Relaxed surfaces of AgInSnS4 (Imma)

Miller indices refer to the conventional cell with roughly a = 7.7 Å, b = 7.8 Å, c = 10.9 Å. A slab's termination, or an adsorbate's site, needn't be the most stable one. Unless it was free, the lattice is the bulk crystal's, which may come from another functional.

A (103) slab (16 Ag, 16 In, 64 S and 16 Sn atoms), relaxed in r2SCAN:
112
Lattice="13.2507 0 0 4.4293 14.6678 0 0 0 27.451" pbc="T T F"
Sn 10.233 2.782 7.046
S 14.398 11.624 7.632
S 7.989 11.659 7.617
S 5.942 4.19 7.655
S 12.377 4.001 7.826
S 11.376 0.669 7.901
S 2.453 7.766 8.143
S 4.461 0.649 8.183
S 6.662 8.035 8.168
Ag 5.983 12.254 8.789
Ag 3.902 4.611 8.854
In 7.549 5.635 8.939
In 8.674 9.591 8.882
In 9.784 12.904 8.914
In 6.518 2.075 8.95
Sn 15.323 10.046 8.986
Sn 13.038 1.995 9.096
S 10.934 10.648 9.111
S 8.821 3.308 9.242
Ag 14.393 13.585 9.224
Ag 11.671 5.559 9.58
S 9.685 7.006 9.599
S 11.968 14.372 9.627
S 2.112 3.165 9.713
S 5.546 14.501 9.727
S 3.402 6.951 9.77
S 4.393 10.615 9.781
Sn 3.324 0.992 10.418
Sn 5.564 8.372 10.412
S 5.495 2.186 11.302
S 6.64 6.133 11.284
S 7.688 9.541 11.284
S 14.452 9.701 11.274
S 8.89 13.461 11.286
S 12.274 2.298 11.414
Ag 11.872 10.414 11.354
Ag 9.828 3.021 11.468
S 13.269 5.973 11.466
S 15.546 13.32 11.487
Sn 8.873 7.304 12.002
Sn 11.104 14.617 12.028
In 15.37 7.397 12.144
In 1.147 3.681 12.156
In 16.577 11.021 12.231
In 4.47 14.644 12.17
Ag 5.423 4.341 12.608
Ag 7.714 11.686 12.635
S 2.182 1.353 12.718
S 4.329 8.669 12.678
S 8.775 1.191 12.902
S 9.95 5.127 12.899
S 10.994 8.527 12.853
S 12.221 12.431 12.912
S 3.106 5.122 13.019
S 5.365 12.384 13.082
Sn 12.131 6.318 13.728
Sn 14.386 13.684 13.723
S 5.731 0.212 14.432
S 7.901 7.618 14.369
S 13.313 4.143 14.549
S 14.296 7.571 14.539
S 12.138 0.207 14.552
S 15.523 11.475 14.598
S 6.655 3.981 14.733
Ag 3.414 0.993 14.843
Ag 5.552 8.316 14.816
S 8.938 11.333 14.773
In 9.94 8.981 15.22
In 7.69 1.653 15.295
In 8.797 5.358 15.281
In 11.147 12.605 15.307
Sn 2.163 5.385 15.423
Sn 4.393 12.698 15.449
Ag 12.26 2.313 15.983
S 9.814 3.036 16.037
S 10.971 6.682 15.964
S 13.248 14.029 15.985
S 3.342 3.149 16.149
Ag 14.645 9.588 16.097
S 4.377 6.541 16.165
S 12.065 10.301 16.177
S 5.578 10.461 16.167
S 6.626 13.869 16.167
Sn 5.513 4.342 17.033
Sn 7.702 11.63 17.039
S 6.725 2.169 17.738
S 7.72 5.501 17.724
S 8.874 9.387 17.67
S 9.864 13.051 17.681
S 14.549 5.63 17.824
S 16.832 12.996 17.852
Ag 14.846 14.443 17.871
S 13.267 2.026 18.209
Ag 12.124 6.417 18.227
S 15.583 9.354 18.34
Sn 9.05 3.339 18.355
In 2.319 3.259 18.501
In 3.482 7.098 18.537
Sn 11.194 9.956 18.465
In 5.718 14.367 18.512
Ag 4.935 0.723 18.597
In 4.592 10.411 18.569
Ag 7.283 7.748 18.662
S 4.376 4.686 19.268
S 6.604 11.967 19.283
S 10.813 12.236 19.308
S 9.71 1.333 19.625
S 10.711 4.665 19.55
S 2.895 1.144 19.796
S 5.277 8.343 19.834
S 12.119 8.378 19.819
Sn 11.855 2.552 20.405

A (103) slab (8 Ag, 8 In, 32 S and 8 Sn atoms), relaxed in r2SCAN with the first 23 atoms held:
56
Lattice="7.661 0 0 -3.8305 12.685 0 0 0 26.7149" pbc="T T F"
Ag 5.746 2.915 10.88
Sn 1.915 0.575 11.358
In 0 6.918 11.358
In 3.831 6.918 11.358
Ag 1.915 10.921 11.836
S -1.915 8.591 11.98
S 0.143 2.285 12.216
S 3.688 2.285 12.216
S 1.915 8.462 12.253
Sn 1.915 4.034 12.989
S -1.915 12.292 13.725
S 0.143 5.784 13.762
S 3.688 5.784 13.762
S 1.915 12.163 13.999
Ag -1.915 9.833 14.143
In 0 1.151 14.621
In 3.831 1.151 14.621
Sn 1.915 7.493 14.621
Ag 5.746 5.154 15.098
S 1.915 2.823 15.243
S 5.746 2.695 15.516
S 0.143 9.202 15.479
S 3.688 9.202 15.479
S 1.915 11.344 7.1
S -0.219 4.618 7.264
S 4.05 4.618 7.264
S -1.915 11.088 7.49
Ag 1.915 9.181 8.198
Ag 1.915 4.248 8.318
Sn 5.746 5.997 8.315
In 0.1 12.647 8.285
In 3.73 12.647 8.285
S 5.746 1.757 8.642
S -0.177 8.001 8.925
S 4.007 8.001 8.925
S 1.915 1.598 8.958
Sn -1.915 9.775 9.65
S -0.16 11.524 10.589
S 3.991 11.524 10.589
S 1.915 5.234 10.718
S 5.746 5.325 10.689
Sn 1.915 10.955 16.334
S 1.915 6.503 17.096
S 0.154 12.676 17.076
S 3.676 12.676 17.076
S 5.746 6.299 17.368
Ag 1.915 3.948 17.538
Sn 5.746 1.847 17.8
In -0.059 8.149 17.79
In 3.889 8.149 17.79
Ag -1.915 11.499 17.893
S 1.915 9.721 18.568
S -0.156 3.137 18.929
S 3.986 3.137 18.929
S -1.915 9.334 19.019
Sn 5.746 4.874 19.6

A (103) slab (8 Ag, 8 In, 32 S and 8 Sn atoms), relaxed in r2SCAN with the first 23 atoms held:
56
Lattice="7.661 0 0 -3.8305 12.685 0 0 0 26.7149" pbc="T T F"
Ag 5.746 2.915 10.88
Sn 1.915 0.575 11.358
In 0 6.918 11.358
In 3.831 6.918 11.358
Ag 1.915 10.921 11.836
S -1.915 8.591 11.98
S 0.143 2.285 12.216
S 3.688 2.285 12.216
S 1.915 8.462 12.253
Sn 1.915 4.034 12.989
S -1.915 12.292 13.725
S 0.143 5.784 13.762
S 3.688 5.784 13.762
S 1.915 12.163 13.999
Ag -1.915 9.833 14.143
In 0 1.151 14.621
In 3.831 1.151 14.621
Sn 1.915 7.493 14.621
Ag 5.746 5.154 15.098
S 1.915 2.823 15.243
S 5.746 2.695 15.516
S 0.143 9.202 15.479
S 3.688 9.202 15.479
S -0.185 4.781 7.145
S 4.016 4.781 7.145
S 1.915 11.341 7.098
S -1.915 11.112 7.493
Ag 1.915 9.187 8.204
Ag 1.915 4.267 8.296
Sn 5.746 6.033 8.276
In 0.102 12.651 8.297
In 3.729 12.651 8.297
S 5.746 1.73 8.651
S -0.177 8.03 8.934
S 4.008 8.03 8.934
S 1.915 1.616 8.975
Sn -1.915 9.791 9.66
S 5.746 5.331 10.646
S -0.162 11.525 10.598
S 3.993 11.525 10.598
S 1.915 5.229 10.722
Sn 1.915 10.955 16.331
S 1.915 6.504 17.1
S 0.154 12.675 17.078
S 3.677 12.675 17.078
S 5.746 6.3 17.369
Ag 1.915 3.95 17.532
Sn 5.746 1.842 17.798
In -0.058 8.152 17.791
In 3.888 8.152 17.791
Ag -1.915 11.499 17.894
S 1.915 9.723 18.569
S -0.155 3.138 18.925
S 3.985 3.138 18.925
S -1.915 9.335 19.021
Sn 5.746 4.872 19.588

A (110) slab (8 Ag, 8 In, 32 S and 8 Sn atoms), relaxed in r2SCAN with the first 26 atoms held:
56
Lattice="7.6537 0 0 -0.0046 15.3073 0 0 0 25.2255" pbc="T T F"
S 1.808 1.951 11.159
S 5.913 1.953 11.165
S 1.806 9.605 11.159
S 5.911 9.607 11.165
In 0 0 11.26
Sn -0.001 3.827 11.26
In -0.002 7.654 11.26
Sn -0.003 11.481 11.26
S 1.738 5.7 11.354
S 5.843 5.702 11.36
S 1.736 13.354 11.354
S 5.841 13.356 11.36
Ag 3.882 1.966 12.613
Ag 3.88 9.62 12.613
S 7.618 3.929 13.865
S 7.615 7.477 13.871
S 7.615 11.582 13.865
S 7.612 15.131 13.871
In 1.915 5.737 13.966
Sn 5.742 5.737 13.966
In 1.913 13.391 13.966
Sn 5.739 13.391 13.966
S 3.869 3.997 14.061
S 3.866 7.546 14.067
S 3.866 11.651 14.061
S 3.863 15.199 14.067
S 3.868 3.485 8.108
S 3.771 11.193 8.126
Ag 1.649 5.899 8.308
S 3.483 7.737 8.288
S 3.588 0.041 8.363
S 7.625 0.29 8.49
S 7.579 7.881 8.51
S 0.238 3.847 8.648
In 5.492 1.635 8.674
Sn 1.959 1.913 8.695
In 5.578 9.532 8.66
Sn 1.902 9.61 8.689
S 0.024 11.373 8.662
Ag 3.751 13.135 9.768
Ag 3.878 5.274 9.882
Ag 7.272 9.626 15.385
Ag 7.314 1.81 15.474
In 3.517 3.451 16.524
Sn 3.87 7.715 16.536
Sn 3.782 15.286 16.534
S 5.778 5.999 16.59
In 3.859 11.498 16.585
S 5.661 13.474 16.56
S 2.24 5.651 16.726
S 2.123 13.325 16.74
S 1.898 1.606 16.854
Ag 0.189 7.351 16.938
S 1.954 9.18 16.986
S 5.37 1.863 17.105
S 5.413 9.624 17.125

A (121) slab (8 Ag, 8 In, 32 S and 8 Sn atoms), relaxed in r2SCAN with the first 22 atoms held:
56
Lattice="7.6537 0 0 -3.8241 12.6869 0 0 0 27.4569" pbc="T T F"
In 0 0 11.384
Sn -1.912 6.343 11.384
In 1.915 6.343 11.384
Ag 3.882 2.356 11.769
S -0.036 4.665 12.065
S 3.869 4.81 12.212
S -2.084 10.961 12.304
S 2.022 10.965 12.308
Sn 3.831 9.226 13.017
S -2.014 7.487 13.726
S 2.092 7.491 13.731
S -0.037 0.954 13.822
S 3.868 1.1 13.969
Ag -0.05 3.409 14.265
In 3.832 5.765 14.65
In -1.907 12.108 14.65
Sn 1.92 12.108 14.65
Ag 0.061 8.121 15.035
S 3.796 10.429 15.33
S 0.047 10.575 15.478
S 2.024 4.043 15.574
S 5.572 4.038 15.569
S -1.238 8.446 6.812
S 3.703 1.944 7.036
S -0.002 2.216 7.48
Ag 3.682 4.053 8.227
In 5.638 0.701 8.252
In -0.226 6.974 8.279
Sn 2.021 0.658 8.351
Ag -2.597 9.398 8.609
S 0.018 11.642 8.639
S 1.64 5.283 8.937
S 3.973 11.703 8.868
S 5.745 5.135 9.084
Sn -0.044 3.476 9.713
S 5.926 1.737 10.557
S 1.79 1.812 10.558
S -0.027 7.92 10.654
S 3.916 8.052 10.659
Ag -0.076 10.513 10.843
Sn 3.768 2.329 16.318
S 5.602 0.623 16.986
S 2.095 0.528 17.079
S 0.08 6.823 17.141
S 3.884 6.711 17.18
Ag 4.218 9.196 17.642
Ag 0.032 1.759 17.686
In 0.087 11.43 17.85
In 5.721 5.036 17.858
Sn 1.913 5.199 18.113
S 3.745 3.479 18.669
S 2.098 10.205 18.812
S -0.043 3.825 18.952
Sn 0.614 8.336 19.027
S -1.392 9.759 19.109
S 1.759 6.629 20.235

A (211) slab (8 Ag, 8 In, 32 S and 8 Sn atoms), relaxed in r2SCAN with the first 19 atoms held:
56
Lattice="7.6537 0 0 -3.8172 12.6981 0 0 0 27.4436" pbc="T T F"
Ag 1.97 9.758 11.778
S -1.949 12.233 12.003
S -0.175 5.844 12.231
S 3.931 5.844 12.237
S 1.955 12.254 12.209
In 5.739 4.036 12.978
S -0.107 2.228 13.719
S 3.999 2.229 13.725
S -1.949 8.517 13.747
S 1.956 8.538 13.953
Ag -1.963 11.013 14.178
Sn 5.738 0.574 14.609
In 0.002 6.923 14.609
Sn 3.829 6.923 14.609
Ag 1.968 2.834 15.04
S 5.702 5.309 15.265
S 1.953 5.33 15.471
S 0.111 11.619 15.5
S 3.66 11.618 15.493
S 0.791 3.249 6.903
S 1.773 9.548 7.047
S -1.912 9.591 7.377
Ag 1.755 11.736 8.042
In 3.686 8.248 8.198
Sn 0.07 8.195 8.304
Sn 1.624 1.766 8.433
S 1.898 6.467 8.44
Ag -0.653 4.21 8.713
S 3.528 0.21 8.842
S -1.773 6.471 8.95
S 7.623 0.009 9.059
In -1.951 10.962 9.673
S 4.013 9.169 10.532
S -0.129 9.25 10.546
S 5.827 2.786 10.618
S 1.85 2.823 10.653
Ag 1.847 5.579 10.746
In 3.831 1.173 11.377
Sn -1.92 7.461 11.384
Sn -0.046 1.149 11.459
In 1.84 9.872 16.343
S 3.704 8.089 16.922
S 5.754 1.619 16.992
S 0.197 7.959 17.073
S 1.914 1.631 17.196
Ag 6.056 4.124 17.579
Sn 2.004 6.223 17.79
Ag -1.874 9.173 17.756
In 3.837 12.608 17.795
Sn 3.797 0.078 18.143
S 1.867 11.146 18.653
S 3.953 5.164 18.829
S -1.943 11.308 18.883
S 0.46 4.708 18.997
In 2.497 3.177 19.133
S 3.851 1.465 20.19
